Relaxed surfaces of Tl3NbS4 (Fdd2)

Miller indices refer to the conventional cell with roughly a = 28.6 Å, b = 30.7 Å, c = 8.4 Å. A slab's termination, or an adsorbate's site, needn't be the most stable one. Unless it was free, the lattice is the bulk crystal's, which may come from another functional.

A (110) slab (16 Nb, 64 S and 48 Tl atoms), relaxed in r2SCAN+rVV10:
128
Lattice="8.3722 0 0 0 20.9807 0 0 0 36.3455" pbc="T T F"
Tl 7.83 15.571 7.675
Tl 2.513 4.96 7.983
Tl 2.024 19.808 8.448
S 1.647 1.791 8.483
Tl 6.413 20.785 8.464
S 6.148 17.796 8.788
S 3.281 7.621 9.068
S 4.819 3.387 9.443
S 7.602 13.45 9.596
Tl 6.324 7.246 9.713
S 1.093 16.691 9.81
Tl 2.153 11.817 9.922
S 0.07 9.219 9.977
Nb 3.274 1.862 10.067
S 0.496 5.545 10.148
S 4.94 10.749 10.121
S 4.105 20.693 10.295
Nb 1.541 7.567 10.486
S 3.925 14.233 10.486
Nb 7.695 17.929 10.461
Tl 7.965 2.575 10.628
Nb 5.701 12.807 10.688
S 8.301 20.149 10.664
Tl 3.981 17.197 11.014
Tl 3.987 5.287 11.872
S 2.299 2.509 12.028
Tl 0.309 14.498 12.338
S 6.723 17.166 12.372
S 2.072 7.851 12.71
S 6.282 7.118 12.92
Tl 8.113 9.802 12.927
S 6.234 12.736 12.909
Tl 4.42 9.94 12.973
Tl 6.173 20.347 13.016
Tl 2.205 20.316 13.058
S 2.021 11.935 13.273
S 6.773 2.517 13.614
Tl 0.329 5.043 13.55
Tl 3.961 14.495 13.685
S 2.232 17.299 13.818
Tl 4.025 2.209 14.802
S 3.825 5.246 14.868
Nb 5.521 6.764 15.045
S 8.342 20.5 15.171
Tl 7.985 17.061 15.317
Nb 7.777 1.709 15.51
Nb 1.487 12.107 15.506
S 4.309 19.923 15.519
Nb 3.341 17.868 15.743
S 0.114 13.9 15.797
Tl 1.847 7.369 15.913
Tl 6.116 11.545 15.933
S 1.219 2.959 16.05
S 4.634 8.62 16.054
S 0.441 10.201 16.227
S 4.823 16.242 16.248
S 7.204 5.992 16.331
S 3.284 12.451 16.834
S 6.29 1.833 17.236
S 1.74 18.056 17.352
Tl 6.637 19.435 17.734
Tl 2.357 0.085 17.766
Tl 4.011 4.328 17.906
Tl 2.127 14.924 17.996
Tl 6.313 14.407 18.349
Tl 8.197 4.021 18.44
Tl 6.543 8.265 18.579
Tl 2.45 9.896 18.612
S 5.926 11.275 18.994
S 2.104 6.517 19.11
S 7.47 16.879 19.511
S 3.018 2.358 20.015
S 0.637 13.088 20.098
S 4.627 19.13 20.119
S 5.405 5.391 20.296
S 0.448 20.711 20.292
Tl 6.033 0.981 20.432
Tl 1.93 17.785 20.413
S 4.3 15.431 20.549
Nb 7.527 11.463 20.603
Nb 3.591 6.64 20.836
S 0.123 9.407 20.827
Nb 5.673 17.223 20.84
Tl 3.799 12.27 21.029
S 4.156 8.83 21.174
Nb 1.335 1.586 21.301
S 8.011 3.104 21.477
Tl 8.211 6.141 21.544
S 6.418 12.032 22.528
S 2.587 5.833 22.731
Tl 8.147 14.836 22.66
Tl 4.515 3.307 22.795
S 6.207 17.396 23.072
Tl 1.987 8.983 23.329
Tl 6.391 9.014 23.287
S 2.096 1.232 23.425
S 2.048 16.594 23.436
Tl 0.234 19.39 23.372
Tl 3.927 19.528 23.418
S 6.259 0.499 23.635
S 2.537 12.164 23.973
Tl 4.495 14.833 24.008
S 6.485 5.841 24.318
Tl 8.173 3.062 24.474
Tl 8.167 12.134 25.331
Tl 3.779 5.775 25.717
S 4.115 9.182 25.682
Nb 1.515 16.524 25.658
Nb 5.727 0.783 25.859
Nb 3.509 11.402 25.885
S 8.111 15.097 25.86
S 8.291 8.637 26.05
S 4.682 2.804 26.197
S 0.754 18.581 26.225
Nb 7.461 6.488 26.279
Tl 6.339 17.514 26.424
S 4.256 20.111 26.369
S 5.279 12.64 26.536
Tl 2.138 1.103 26.632
S 3.416 15.881 26.749
S 0.633 4.963 26.903
S 7.467 0.729 27.277
S 1.962 11.535 27.557
S 5.833 6.559 27.863
Tl 2.227 8.545 27.882
Tl 6.21 9.522 27.898
Tl 6.699 3.39 28.363
Tl 3.644 13.76 28.67

A (151) slab (24 Nb, 96 S and 72 Tl atoms), relaxed in r2SCAN+rVV10 with the first 91 atoms held:
192
Lattice="14.9214 0 0 5.8719 25.2719 0 0 0 31.0946" pbc="T T F"
S 15.707 22.605 11.972
Tl 12.088 13.63 12.265
S 16.063 9.204 12.556
S 9.422 12.114 12.559
S 7.452 17.865 12.552
S 8.976 2.66 12.729
Tl 9.949 6.236 12.706
S 5.935 9.819 12.785
Tl 16.032 17.922 12.776
Tl 13.521 5.187 12.851
S 3.299 3.182 13.037
Tl 9.584 20.468 13.005
Tl 17.233 25.255 13.048
Tl 3.9 0.021 13.098
Tl 2.329 6.334 13.062
Tl 15.56 12.325 13.272
Tl 6.125 24.866 13.333
S 14.57 15.366 13.43
Tl 13.586 24.915 13.397
S 13.446 2.309 13.751
S 7.219 6.465 13.841
Tl 4.618 17.326 13.886
Tl 7.108 13.442 14.043
S 3.899 13.691 13.954
S 9.776 15.425 14.083
S 11.794 22.514 14.073
Tl 12.158 17.427 14.24
S 10.185 8.871 14.262
S 7.626 22.382 14.366
Tl 13.394 8.72 14.479
Nb 10.199 11.115 14.457
Nb 8.342 17.144 14.53
Tl 17.121 21.173 14.619
Tl 3.453 10.484 14.767
S 12.349 11.867 14.767
S 14.283 19.759 14.89
S 5.878 1.446 15.44
Tl 5.049 4.736 15.367
Tl 1.174 3.194 15.458
S 11.39 4.937 15.481
S 9.508 18.84 15.544
S 5.038 19.919 15.475
Nb 13.385 21.745 15.544
S 15.087 23.263 15.521
S 19.255 23.581 15.471
Tl 8.556 3.508 15.649
S 15.091 6.253 15.554
Nb 15.157 15.488 15.644
Nb 12.28 2.839 15.655
S 3.714 7.606 15.807
Tl 6.925 9.169 15.759
Nb 5.924 21.959 15.824
S 2.375 0.359 15.937
S 6.645 16.45 15.864
S 16.862 16.983 15.931
S 10.583 1.369 15.972
S 8.805 11.754 16.138
S 15.708 9.801 16.151
S 15.854 13.462 16.386
Nb 16.485 7.707 16.614
Tl 9.66 22.7 16.621
Tl 10.964 14.179 16.718
S 13.359 16.217 16.847
Tl 3.662 14.496 16.906
Nb 4.174 1.327 16.957
Tl 9.739 7.242 17.14
S 13.714 2.816 17.431
S 7.073 5.726 17.435
S 5.103 11.477 17.428
S 12.499 21.544 17.604
Tl 13.472 25.12 17.581
S 3.586 3.431 17.66
Tl 13.684 11.533 17.651
Tl 17.044 24.071 17.727
Tl 7.235 14.079 17.88
Tl 14.884 18.866 17.923
S 6.822 22.066 17.912
Tl 20.773 25.218 17.937
Tl 7.423 18.904 17.973
Tl 13.212 5.937 18.147
Tl 18.697 18.478 18.208
S 12.221 8.978 18.305
Tl 11.237 18.527 18.272
S 16.969 21.193 18.627
S 4.87 0.077 18.716
S 16.472 7.303 18.829
Tl 17.191 10.938 18.761
Tl 4.759 7.054 18.918
S 9.445 16.126 18.948
S 7.428 9.036 18.959
Tl 9.809 11.039 19.115
S 11.762 18.303 7.49
Tl 14.178 19.988 7.71
S 9.938 24.251 7.714
Tl 5.878 1.459 8.103
Tl 15.315 11.879 8.478
Tl 18.668 24.411 8.516
S 17.006 22.08 8.56
Tl 9.627 5.88 8.679
Tl 2.745 5.972 8.831
S 15.875 9.088 8.876
Tl 7.315 23.845 8.851
Tl 9.805 19.88 8.98
S 8.081 3.53 9.274
S 12.18 21.73 9.345
S 4.062 3.394 9.402
S 12.289 15.107 9.412
Tl 14.618 23.825 9.448
Nb 12.385 17.353 9.46
Nb 10.761 23.507 9.679
S 14.519 18.074 9.926
S 10.756 0.809 10.055
Tl 5.687 16.752 10.108
Tl 15.274 15.089 10.273
Tl 13.605 2.28 10.461
S 11.396 4.407 10.469
Nb 9.772 2.8 10.622
S 15.78 4.624 10.646
S 8.244 7.882 10.611
Tl 7.39 11.05 10.605
S 11.884 25.261 10.637
S 1.468 0.946 10.652
Tl 3.43 9.637 10.651
S 13.607 11.307 10.737
S 17.4 12.561 10.709
Nb 14.625 9.247 10.779
Nb 17.529 21.885 10.774
Nb 2.432 2.98 10.94
S 8.974 22.862 10.935
S 13.002 7.691 10.978
S 6.086 13.984 10.991
S 4.703 6.724 11.096
Tl 10.869 9.699 11.054
S 10.961 18.171 11.069
Tl 9.227 15.685 11.174
S 18.057 16.115 11.19
S 19.265 23.342 11.162
S 18.211 19.827 11.396
Nb 3.91 14.022 11.722
Tl 6.146 3.808 11.77
Tl 13.285 20.507 11.991
Nb 6.508 7.7 12.086
Tl 5.996 20.815 12.234
S 5.3 15.997 19.126
S 7.878 2.549 19.201
Nb 7.852 4.806 19.369
Nb 5.957 10.72 19.415
Tl 14.805 15.002 19.53
Tl 11.368 2.668 19.667
S 9.922 5.743 19.716
S 12.027 13.43 19.664
Tl 0.928 3.748 19.953
S 12.622 0.015 20.158
S 17.621 13.57 20.28
S 16.98 17.285 20.342
S 9.402 20.062 20.32
S 14.894 23.77 20.281
Tl 5.021 2.639 20.394
Nb 11.072 15.4 20.398
S 12.69 16.991 20.425
Tl 8.686 23.227 20.368
S 1.336 0.904 20.48
Nb 12.754 9.055 20.533
S 7.016 12.438 20.465
Nb 15.786 21.682 20.524
Tl 19.641 22.179 20.525
Nb 18.537 15.621 20.623
S 5.711 19.256 20.619
Tl 12.304 22.415 20.563
S 4.276 9.925 20.709
S 14.471 10.551 20.801
S 14.084 20.209 20.788
S 6.397 5.472 20.973
S 13.446 7.023 21.197
Nb 14.188 1.005 21.536
S 13.558 3.205 21.598
Tl 8.546 7.668 21.567
Tl 7.369 16.181 21.556
Tl 16.043 8.227 21.695
S 10.943 9.868 21.68
Nb 7.587 19.973 21.753
S 17.232 21.711 22.297
Tl 12.418 12.293 22.396
Tl 4.617 12.555 22.407
S 10.249 15.235 22.47
S 7.126 22.076 22.45
Tl 10.927 18.406 22.644
S 4.531 15.7 22.681
Tl 18.437 18.718 22.691
Tl 16.995 24.622 22.758
S 8.045 18.597 23.467
S 19.888 25.269 23.499

A (131) slab (16 Nb, 64 S and 48 Tl atoms), relaxed in r2SCAN+rVV10 with the first 57 atoms held:
128
Lattice="14.9214 0 0 3.5231 19.5029 0 0 0 29.2351" pbc="T T F"
S 16.906 17.259 11.646
S 7.073 5.429 11.693
S 12.738 16.964 11.773
Tl 9.809 10.993 11.992
Nb 11.036 15.5 12.175
Nb 4.174 1.051 12.33
Tl 13.212 5.811 12.33
S 7.428 9.015 12.341
Nb 5.993 10.791 12.344
S 13.714 2.61 12.417
Nb 3.575 15.778 12.393
S 3.586 3.263 12.485
S 1.55 7.304 12.649
S 2.689 13.714 12.565
Tl 4.759 7.085 12.797
S 7.16 12.687 12.901
Tl 7.311 16.694 12.979
Tl 11.123 19.277 13.304
Tl 18.425 19.461 13.624
S 14.514 10.986 13.74
Tl 14.696 18.297 13.707
Nb 7.85 4.936 13.78
Nb 12.809 9.467 13.837
S 4.297 10.453 13.809
S 10 5.742 13.892
S 7.837 2.715 14.152
Tl 1.104 4.403 14.238
S 10.15 15.82 14.221
S 4.87 0.28 14.346
Tl 11.045 2.623 14.4
S 4.473 16.403 14.388
S 11.01 10.473 14.819
S 13.505 7.691 15.061
S 6.456 5.975 15.249
Tl 8.615 8.468 15.204
Tl 12.535 13.308 15.199
Tl 5.074 13.357 15.237
Tl 16.235 8.822 15.307
S 14.62 15.736 15.298
Tl 4.577 3.377 15.528
Tl 16.349 13.003 15.572
Tl 8.888 13.066 15.621
S 13.359 4.087 15.749
S 1.365 1.876 15.964
S 12.743 0.503 16.058
Tl 6.223 18.49 16.256
S 12.564 18.713 16.316
Tl 4.886 8.662 16.354
S 2.755 6.029 16.566
Nb 14.136 2.175 16.721
Tl 17.27 17.019 16.73
Tl 11.335 6.139 16.768
Tl 9.73 17.371 16.836
S 7.096 10.91 16.876
Nb 13.454 16.725 17.009
S 7.053 15.322 17.149
S 2.929 10.856 17.193
Tl 12.889 4.162 7.782
Tl 3.806 9.198 8.331
S 13.552 1.651 8.851
Tl 13.346 7.822 8.889
S 15.902 9.071 9.353
Tl 11.083 18.019 9.587
Tl 3.886 18.071 9.581
S 14.945 5.561 9.735
S 3.74 6.719 9.785
Tl 5.081 3.822 10.068
S 11.254 4.236 10.147
Tl 7.055 13.618 10.12
S 5.037 11.129 10.292
Nb 1.587 7.115 10.406
Tl 1.114 2.581 10.518
S 9.397 15.959 10.641
Nb 12.289 2.246 10.664
S 5.905 0.867 10.849
S 5.235 15.793 10.809
Tl 8.527 2.703 10.893
Tl 13.893 11.353 10.907
S 10.687 0.761 11.202
Tl 9.56 6.932 11.228
S 12.304 8.932 11.632
S 5.866 19.429 11.564
Tl 2.392 10.883 11.75
S 11.878 13.377 12.056
Tl 14.782 14.791 12.24
Tl 7.375 1.893 17.374
S 11.787 15.348 17.621
Tl 12.448 9.985 17.738
S 3.448 14.386 17.783
S 4.689 0.57 17.87
S 9.764 3.901 17.903
S 14.634 12.44 17.96
Tl 14.872 5.823 18.074
S 10.371 12.14 18.055
S 9.745 8.544 18.259
Tl 7.457 6.225 18.38
Nb 8.739 10.606 18.466
Nb 5.281 15.52 18.593
Tl 10.847 0.743 18.683
S 5.215 4.145 18.651
Nb 3.661 5.819 18.67
Nb 16.154 10.88 18.706
S 14.921 17.147 18.69
S 4.772 17.734 18.805
S 15.237 8.807 18.877
S 14.141 2.375 18.951
Tl 2.441 2.199 19.114
S 4.649 7.788 19.25
Tl 5.018 11.699 19.402
Tl 8.761 14.299 19.715
Tl 16.023 14.395 19.874
Nb 5.465 0.071 19.971
S 12.071 5.98 19.957
S 7.545 1.03 20.143
Nb 10.336 4.481 20.056
S 2.016 5.374 20.162
S 8.901 17.341 20.274
S 7.922 10.924 20.511
S 5.856 14.686 20.602
S 2.161 11.496 20.663
S 8.574 5.57 21.044
Tl 2.302 8.308 21.133
S 11.012 2.701 21.245
Tl 10.081 8.072 21.173
S 4.041 1.091 21.411
Tl 6.228 3.282 21.518
Tl 13.606 3.949 21.457
Tl 6.232 17.659 21.524

A (010) slab (8 Nb, 32 S and 24 Tl atoms), relaxed in r2SCAN+rVV10 with the first 28 atoms held:
64
Lattice="8.3722 0 0 -4.1861 14.3222 0 0 0 30.0735" pbc="T T F"
S 0.816 7.179 11.777
S 4.496 1.513 12.238
S 5.937 5.433 12.391
Nb 1.306 13.886 12.94
Tl 2.375 4.239 13.148
Tl 3.861 7.604 13.077
Tl 4.468 11.4 13.086
Tl 1.768 0.443 13.157
Nb -0.787 6.725 13.293
S -0.342 12.594 13.843
S -1.783 8.674 13.996
Tl 6.436 3.169 14.376
S 7.095 0.018 14.456
S 0.096 5.531 15.018
S 2.518 9.798 15.056
S 4.198 5.295 15.611
S 2.097 2.259 15.875
Tl -0.223 10.52 16.086
S -3.041 11.958 16.251
Tl -0.106 14.208 16.608
Tl -2.022 7.161 16.95
Tl 2.093 7.161 16.95
Nb 3.549 10.711 16.891
Nb 3.549 3.611 17.009
Tl 8.266 0.114 17.292
S 5.332 2.364 17.648
Tl -0.223 3.802 17.813
S 2.097 12.063 18.025
S 4.596 11.73 7.548
S 2.153 1.841 8.162
S -0.068 4.848 8.429
S -0.926 9.557 8.74
Tl 2.126 10.737 8.706
Tl 1.73 7.06 8.896
Tl 0 0.028 9.217
Nb -2.681 10.865 9.314
Tl 4.227 0.109 9.409
Nb 1.462 3.533 9.496
Tl 6.073 7.088 9.629
Tl 6.088 3.373 10.121
S 3.206 4.872 10.112
S 4.209 9.505 10.447
S -2.1 12.662 10.643
S 2.178 12.657 11.23
S 0.394 2.637 11.335
Tl 0.142 10.306 11.908
S 4.172 9.022 18.321
S 0.054 8.942 18.816
S 2.53 4.495 18.868
S 2.748 0.146 19.405
Tl -2.07 11.18 19.686
S -1.579 5.696 19.837
S 7.788 1.711 20.229
Tl 2.348 9.962 20.53
Tl 4.263 2.533 20.587
Nb -0.639 7.667 20.591
Tl 1.936 13.701 20.828
Tl 4.2 6.679 20.884
Nb 1.19 0.474 21.036
S -2.282 8.821 21.643
S 4.52 12.777 21.675
Tl 0.464 4.126 21.833
S 1.133 7.298 21.928
S 2.161 1.716 22.644

A (120) slab (16 Nb, 64 S and 48 Tl atoms), relaxed in r2SCAN+rVV10 with the first 89 atoms held:
128
Lattice="8.3722 0 0 -4.1861 32.4894 0 0 0 32.8842" pbc="T T F"
S 4.282 16.641 11.428
S 0.012 16.153 11.84
S 0.004 31.927 11.887
S 2.403 19.894 12.01
Nb 1.456 30.199 12.249
S 1.145 12.607 12.253
Nb -0.637 14.008 12.278
Tl 0.282 22.727 12.494
S 7.095 9.66 12.711
Tl -2.316 29.652 12.868
Tl 3.963 13.797 13.077
S 0.425 28.528 13.435
S 3.239 30.997 13.401
S -1.668 20.385 13.475
Nb -2.88 24.987 13.539
Tl 6.173 1.183 13.653
Tl 1.768 8.672 13.656
S 3.844 23.423 13.726
S 4.496 27.037 13.839
Tl -2.093 17.166 13.901
Tl 2.164 17.166 13.901
S 4.496 7.295 13.962
Tl 1.987 0.66 14.149
S 3.844 10.91 14.076
Tl 1.768 25.661 14.145
Nb 5.493 9.345 14.262
S -1.668 13.948 14.326
S 3.239 3.336 14.4
S 0.425 5.804 14.366
Tl 3.963 20.535 14.725
Tl 6.056 4.681 14.934
S -1.277 24.673 15.09
Tl 0.282 11.606 15.307
Nb -0.637 20.324 15.524
S 1.145 21.725 15.548
Nb 1.456 4.133 15.553
S 2.403 14.439 15.791
S -2.435 30.421 15.825
S 0.004 2.406 15.915
Tl 2.375 29.011 15.929
S 0.012 18.18 15.962
S 0.816 32.25 16.108
S 6.375 9.584 16.346
S 4.282 17.692 16.373
Tl -1.936 27.488 16.506
Tl 4.343 11.97 16.895
Tl 4.08 23.541 16.925
S 2.105 9.512 16.98
Tl -0.325 14.948 17.106
S -2.089 20.981 17.162
Nb -0.787 31.134 17.23
Tl 0 7.235 17.28
Tl 4.257 7.235 17.28
Nb 3.4 15.825 17.33
S 2.097 25.979 17.398
Tl 3.861 32.012 17.454
S 2.105 4.958 17.58
Tl -0.106 23.419 17.635
Tl 4.343 2.501 17.665
Tl 2.25 19.471 18.054
S 6.375 4.886 18.214
S 0.096 29.268 18.187
S 5.002 14.709 18.452
S 0.004 12.064 18.645
Tl -1.811 17.949 18.632
S 4.198 28.78 18.598
S 1.751 16.538 18.736
S 2.403 0.031 18.769
Nb 1.456 10.337 19.008
S -3.041 25.234 19.012
Nb 3.549 26.635 19.036
Tl 0.282 2.865 19.253
S 2.909 22.287 19.47
Tl 6.056 9.789 19.626
Tl -0.223 26.424 19.835
S 6.704 0.522 20.234
S 0.425 8.666 20.194
S 3.239 11.135 20.16
Nb 5.493 5.125 20.298
Tl 1.987 13.81 20.412
Tl -2.419 21.299 20.415
S 3.844 3.56 20.484
S 4.496 7.175 20.598
S 0.31 19.923 20.721
Tl -2.022 29.793 20.659
Tl 2.093 29.793 20.659
S -0.342 23.537 20.835
Tl 1.768 5.798 20.904
S 2.518 26.575 21.085
Tl 2.858 21.017 7.49
S 3.43 23.993 7.689
S -0.024 25.411 7.926
Tl -1.868 23.278 8.399
S 1.892 17.996 8.947
Nb 1.585 24.216 8.959
S 0.742 22.091 9.309
S 5.042 19.845 9.415
Tl -1.855 16.101 9.517
Tl 2.214 15.175 9.913
Tl -0.415 10.926 10.348
S 2.094 29.278 10.266
Nb 3.472 18.603 10.458
Tl -0.157 27.291 10.467
Tl 4.189 27.252 10.593
S 6.247 13.385 10.666
Tl -0.244 19.389 10.671
Tl 4.109 22.571 10.963
S 1.984 25.249 10.985
S -2.044 24.648 11.439
Nb 1.298 21.937 21.052
Tl 3.941 0.855 21.479
S 7.202 4.681 21.725
Tl 4.3 24.134 21.714
Nb 7.673 0.425 22.297
S 1.067 1.809 22.478
S -1.602 27.076 22.575
S 4.095 30.727 22.83
S 2.252 22.267 23.067
S -0.086 30.462 23.194
Tl 0.597 24.838 23.433
S 6.139 1.093 23.829
Tl 4.113 27.562 23.897
Tl 7.796 3.501 24.245
Nb -0.685 28.457 24.169
Tl -2.145 31.772 24.789
S 1.12 27.549 25.139
Tl 2.174 30.758 25.125
S -2.316 28.951 25.672

A (100) slab (8 Nb, 32 S and 24 Tl atoms), relaxed in r2SCAN+rVV10 with the first 24 atoms held:
64
Lattice="8.3722 0 0 -4.1861 15.3318 0 0 0 28.9639" pbc="T T F"
Tl 0.157 12.758 12.286
Tl -0.223 8.529 12.477
Nb 1.456 0.059 12.729
Nb 3.549 7.725 12.668
Tl 6.056 0.863 12.92
Tl 6.436 5.092 13.11
Tl 4.468 11.53 13.357
S 0.425 1.894 13.642
S 5.332 8.365 13.915
S 2.097 6.591 14.02
S -2.081 13.993 14.413
S -0.342 10.773 14.551
S 2.189 13.4 14.649
S 4.496 2.954 14.766
Tl 1.768 3.873 15.835
Nb 1.306 11.675 15.843
Tl -0.106 8.008 16.165
Tl 0 0 16.279
Tl 4.257 0 16.279
S -1.277 5.172 16.261
S 2.909 10.159 16.297
Tl 4.08 7.324 16.393
Nb 5.493 3.657 16.715
Tl -2.419 11.459 16.722
S 6.329 5.117 7.693
S 0.124 9.567 7.739
S -2.006 12.735 7.693
S 1.359 3.585 8.113
Tl -0.291 14.969 8.318
Nb -0.52 11.431 8.836
Tl -2.071 7.847 9.036
Tl 2.291 7.817 8.994
Tl 0.554 0.839 9.144
Tl 4.414 3.486 9.126
Nb -0.443 4.436 9.142
S 1.199 12.845 9.389
Tl 4.173 11.817 9.564
S 0.12 6.268 10.434
S 7.002 2.794 10.46
S -1.624 10.775 10.752
S 4.231 6.179 11.122
S 3.034 0.803 11.251
S 2.561 9.505 11.615
S 4.037 14.273 11.571
Tl 2.092 4.082 11.976
S 0.362 12.358 17.827
S 6.299 1.89 17.927
S 3.897 4.608 18.043
S 2.153 1.391 18.084
S 1.399 7.374 18.577
S -2.105 8.76 18.592
S 4.538 13.502 18.846
Tl 0.189 3.721 19.281
Tl 2.424 10.232 19.312
Nb -2.753 15.309 19.773
Nb -0.407 7.865 19.895
Tl 2.031 14.546 19.985
Tl 4.277 2.431 20.053
Tl 4.491 6.856 20.137
Tl -1.626 11.624 20.307
S -1.234 6.005 20.917
S -0.08 1.139 20.989
S -1.041 14.575 21.029
S 0.245 9.483 21.321

A (331) slab (16 Nb, 64 S and 48 Tl atoms), relaxed in r2SCAN+rVV10 with the first 80 atoms held:
128
Lattice="19.0482 0 0 8.2795 18.0062 0 0 0 30.8436" pbc="T T F"
S 2.931 0.077 11.658
Tl 5.932 0.729 11.908
Tl 15.456 0.797 11.95
S 3.973 3.552 12.157
S 20.071 5.853 12.305
S 4.502 7.233 12.343
S 12.455 1.313 12.42
Tl 10.817 3.894 12.508
S 21.59 11.633 12.522
Tl 6.764 4.877 12.559
Tl 17.549 9.213 12.75
S 19.139 16.051 12.718
Nb 15.419 13.658 12.806
Nb 8.991 8.975 12.877
S 13.306 12.841 12.912
S 11.049 9.947 13.02
S 9.306 6.746 13.208
S 8.467 2.185 13.317
Tl 12.422 7.277 13.57
Tl 21.059 8.696 13.726
Tl 9.68 12.766 13.715
S 6.991 14.015 13.671
Nb 20.619 17.454 13.727
S 22.741 16.575 13.815
Tl 19.048 13.054 13.899
Nb 11.095 17.755 13.912
S 14.947 9.29 14.379
S 7.593 9.791 14.443
S 10.38 15.675 14.398
Tl 16.665 17.191 14.432
Tl 26.189 17.244 14.465
S 16.605 2.354 14.605
S 4.937 0.066 14.737
S 1.336 1.281 14.712
Tl 23.101 13.542 14.754
Tl 13.513 3.016 14.927
S 17.813 7.06 14.938
S 16.257 14.01 14.901
Tl 19.294 4.386 15.002
Tl 3.958 3.198 15.284
Tl 12.53 11.093 15.437
Nb 8.474 3.025 15.452
Tl 5.266 7.631 15.472
S 19.063 10.439 15.592
S 6.779 4.542 15.656
S 14.357 5.859 15.718
Nb 15.755 7.625 15.742
Tl 13.183 14.914 15.787
S 19.904 17.956 15.803
S 10.448 4.096 15.876
S 21.711 6.142 16.137
S 22.732 10.443 16.089
Tl 8.775 6.992 16.373
Tl 16.242 11.376 16.623
Tl 6.749 11.777 16.626
S 20.75 13.588 16.644
Nb 16.663 2.279 16.889
Nb 20.758 11.304 16.854
S 8.236 1.346 16.958
S 24.739 14.782 17.018
S 11.266 8.885 17.057
S 9.84 12.362 17.073
Tl 22.707 17.058 17.108
Tl 8.692 15.434 17.268
Tl 18.216 15.502 17.31
S 17.502 0.251 17.516
Tl 19.187 7.77 17.57
S 14.551 2.552 17.665
S 18.03 3.932 17.703
S 15.215 16.018 17.78
Tl 5.297 0.593 17.868
Tl 1.244 1.576 17.919
S 16.071 8.332 17.882
Tl 10.924 1.87 18.094
S 13.62 12.75 18.078
Nb 3.471 5.674 18.237
Nb 9.899 10.357 18.166
S 7.787 9.54 18.272
S 5.529 6.646 18.38
S 3.787 3.445 18.568
Tl 23.271 12.452 7.885
S 20.647 12.735 9.134
S 3.103 5.816 9.278
S 23.173 10.128 9.525
Tl 19.365 6.482 9.551
Tl 5.585 7.604 9.643
Tl 9.437 16.657 9.641
Tl 17.759 14.469 10.147
Tl 10.525 11.044 10.349
S 24.524 13.614 10.343
S 19.631 9.274 10.381
Nb 21.188 10.889 10.383
S 9.197 13.913 10.721
S 8.13 9.557 10.831
Tl 10.018 0.272 11.156
S 26.166 16.908 11.278
Tl 21.834 14.385 11.362
Tl 12.27 15.033 11.437
Nb 3.136 5.589 11.533
Nb 7.153 14.613 11.496
S 16.911 12.319 11.689
S 15.355 15.67 11.684
Tl 20.135 2.378 11.995
Tl 5.686 10.983 12.233
S 11.197 16.922 18.446
Tl 15.427 5.369 18.62
Tl 6.619 4.053 18.84
S 17.294 13.248 18.86
S 20.466 10.664 18.982
Tl 23.309 9.551 19.114
Nb 15.182 14.124 19.065
Tl 13.309 9.824 19.249
Nb 24.58 14.577 19.285
S 21.183 6.536 19.779
S 23.8 12.517 19.786
Tl 21.013 13.572 19.839
Tl 11.196 13.753 19.783
S 23.057 16.145 19.929
S 7.618 15.126 20.052
S 10.754 10.746 20.222
Nb 11.159 17.674 20.629
Tl 25.594 17.771 20.663
S 1.191 1.216 20.866
S 4.854 0.757 21.006
S 14.519 14.445 21.17
Tl 3.122 3.257 21.485
S 10.999 15.989 22.095
Tl 13.684 16.577 22.96
